Relaxed crystal structures

KLaSiS4 (P21), relaxed in r2SCAN+rVV10:
{"group": "P2_1", "cell": {"a": 6.567, "b": 6.611, "c": 8.595, "beta": 107.61}, "sites": [["K", "2a", 0.2221, 0, 0.4323], ["La", "2a", 0.2678, 0.0117, 0.9476], ["Si", "2a", 0.2891, 0.4917, 0.1904], ["S", "2a", 0.0942, 0.4912, 0.3438], ["S", "2a", 0.1078, 0.4679, 0.9383], ["S", "2a", 0.4869, 0.752, 0.2262], ["S", "2a", 0.4885, 0.7496, 0.7641]]}

KLaSiSe4 (P21), relaxed in r2SCAN+rVV10:
{"group": "P2_1", "cell": {"a": 6.808, "b": 6.965, "c": 8.919, "beta": 107.99}, "sites": [["K", "2a", 0.2327, 0, 0.4341], ["La", "2a", 0.2688, 0.0106, 0.9468], ["Si", "2a", 0.2881, 0.4837, 0.1892], ["Se", "2a", 0.093, 0.4823, 0.3509], ["Se", "2a", 0.099, 0.4506, 0.9305], ["Se", "2a", 0.4889, 0.7506, 0.227], ["Se", "2a", 0.4768, 0.7416, 0.7613]]}

LiLaSiS4 (Ama2), relaxed in r2SCAN+rVV10:
{"group": "Ama2", "cell": {"a": 9.914, "b": 9.773, "c": 6.275}, "sites": [["Li", "4b", 0.25, 0.1715, 0.395], ["La", "4a", 0, 0, -0.0375], ["Si", "4b", 0.25, 0.2803, 0.9485], ["S", "8c", 0.0773, 0.2738, 0.148], ["S", "4b", 0.25, 0.0969, 0.7621], ["S", "4b", 0.25, 0.4412, 0.724]]}

KAcSiSe4 (P21), relaxed in r2SCAN+rVV10:
{"group": "P2_1", "cell": {"a": 6.932, "b": 6.967, "c": 9.003, "beta": 107.52}, "sites": [["K", "2a", 0.2238, 0, 0.4317], ["Ac", "2a", 0.2676, 0.0033, 0.9473], ["Si", "2a", 0.2935, 0.4958, 0.1983], ["Se", "2a", 0.0956, 0.4947, 0.3547], ["Se", "2a", 0.1194, 0.4884, 0.9372], ["Se", "2a", 0.5007, 0.7548, 0.2416], ["Se", "2a", 0.4896, 0.7438, 0.7555]]}

KAcSiTe4 (P21), relaxed in r2SCAN+rVV10:
{"group": "P2_1", "cell": {"a": 7.428, "b": 7.68, "c": 9.487, "beta": 107.75}, "sites": [["K", "2a", 0.2418, 0, 0.4361], ["Ac", "2a", 0.2702, -0.0007, 0.9452], ["Si", "2a", 0.2862, 0.4656, 0.1927], ["Te", "2a", 0.0906, 0.4571, 0.3633], ["Te", "2a", 0.0988, 0.4277, 0.9236], ["Te", "2a", 0.4836, 0.7378, 0.2354], ["Te", "2a", 0.4696, 0.7266, 0.7511]]}

RbAcSiSe4 (P21/m), relaxed in r2SCAN+rVV10:
{"group": "P2_1/m", "cell": {"a": 6.898, "b": 7.009, "c": 9.368, "beta": 108.37}, "sites": [["Rb", "2e", 0.2203, 0.25, 0.4306], ["Ac", "2e", 0.2673, 0.25, 0.95], ["Si", "2e", 0.2999, 0.75, 0.1933], ["Se", "2e", 0.1032, 0.75, 0.3438], ["Se", "2e", 0.1207, 0.75, 0.9413], ["Se", "4f", 0.5123, 0.0055, 0.2352]]}
